Relaxed structures: P-43m Cu3TaS4(110) on Pnma Sb2Se3(101)

3 cells of Cu3TaS4(110) on 2 of Sb2Se3(101), with [1-10] along [010]; the film is strained by +3.6% and +2.2% in the plane and −2.0% along its normal. The learned potential PET-MAD placed the film on the substrate, for up to three pairs of terminations. DFT then relaxed up to 6 Å on each side of the interface, with the rest of the substrate held and the rest of the film rigid, and the same atoms of each slab alone.

The strained slab of P-43m Cu3TaS4(110) alone (45 Cu, 60 S and 15 Ta atoms), relaxed in r2SCAN+rVV10:
120
Lattice="7.983 0 0 0 16.7098 0 0 0 32" pbc="T T F"
S 0.383 3.875 6.602
S 0.381 9.445 6.602
S 0.384 15.015 6.602
Cu 2.174 5.111 6.958
Cu 2.173 10.681 6.957
Cu 2.176 16.251 6.96
S 6.257 1.126 8.421
Ta 0.086 5.312 8.417
S 6.257 6.696 8.422
Ta 0.086 10.882 8.417
S 6.257 12.267 8.421
Ta 0.087 16.452 8.417
S 2.029 1.087 8.539
Cu 0.152 2.528 8.505
S 2.029 6.657 8.538
Cu 0.152 8.098 8.505
S 2.029 12.226 8.537
Cu 0.153 13.667 8.504
S 0.05 4.006 10.328
Cu 6.072 5.355 10.308
S 0.05 9.576 10.328
Cu 6.071 10.925 10.308
S 0.05 15.145 10.328
Cu 6.071 16.495 10.307
S 4.073 3.995 10.355
Cu 2.034 5.257 10.381
S 4.073 9.565 10.355
Cu 2.034 10.826 10.38
S 4.073 15.135 10.355
Cu 2.033 16.396 10.381
S 2.198 1.118 12.227
S 5.959 1.104 12.225
Cu 4.075 2.554 12.229
Ta 4.079 5.343 12.224
S 2.198 6.688 12.227
S 5.959 6.674 12.225
Cu 4.075 8.124 12.229
Ta 4.079 10.913 12.224
S 5.959 12.244 12.225
S 2.198 12.258 12.227
Cu 4.075 13.694 12.229
Ta 4.079 16.483 12.224
S 0.098 4 14.128
S 4.089 4.002 14.1
Cu 2.091 5.301 14.113
Cu 6.079 5.305 14.114
S 0.098 9.57 14.128
S 4.089 9.572 14.1
Cu 2.091 10.871 14.113
Cu 6.079 10.875 14.114
S 0.098 15.14 14.128
S 4.089 15.142 14.1
Cu 2.091 16.441 14.113
Cu 6.079 16.445 14.114
S 1.968 1.104 16.002
S 6.19 1.118 16.004
Cu 0.084 2.554 16.005
Ta 0.087 5.343 16
S 1.968 6.674 16.002
S 6.19 6.688 16.004
Cu 0.084 8.124 16.005
Ta 0.087 10.913 16
S 1.968 12.244 16.002
S 6.19 12.258 16.004
Cu 0.084 13.694 16.005
Ta 0.087 16.483 16
S 0.098 4.002 17.877
S 4.089 4 17.904
Cu 2.087 5.305 17.891
Cu 6.082 5.301 17.89
S 0.098 9.572 17.877
S 4.089 9.57 17.904
Cu 2.087 10.875 17.891
Cu 6.082 10.871 17.89
S 0.098 15.142 17.877
S 4.089 15.14 17.904
Cu 2.087 16.445 17.891
Cu 6.082 16.441 17.89
S 2.198 1.118 19.781
S 5.959 1.104 19.779
Cu 4.075 2.554 19.782
Ta 4.079 5.343 19.777
S 2.198 6.688 19.781
S 5.959 6.674 19.779
Cu 4.075 8.124 19.782
Ta 4.079 10.913 19.777
S 5.959 12.244 19.779
S 2.198 12.258 19.781
Cu 4.075 13.694 19.782
Ta 4.079 16.483 19.777
S 4.072 3.998 21.646
Cu 2.033 5.241 21.615
S 4.072 9.568 21.646
Cu 2.033 10.811 21.615
S 4.072 15.137 21.646
Cu 2.033 16.381 21.615
S 0.043 4.016 21.688
Cu 6.059 5.359 21.688
S 0.043 9.585 21.688
Cu 6.059 10.928 21.688
S 0.043 15.155 21.688
Cu 6.059 16.498 21.688
S 2.029 1.092 23.451
Cu 0.156 2.532 23.491
S 2.029 6.662 23.451
Cu 0.156 8.102 23.491
S 2.029 12.232 23.451
Cu 0.156 13.672 23.491
S 6.265 1.136 23.564
Ta 0.088 5.319 23.595
S 6.265 6.706 23.564
Ta 0.088 10.889 23.595
S 6.265 12.276 23.564
Ta 0.088 16.459 23.595
Cu 2.218 5.068 24.977
Cu 2.218 10.638 24.977
Cu 2.218 16.208 24.977
S 0.428 3.862 25.391
S 0.428 9.432 25.391
S 0.428 15.002 25.391
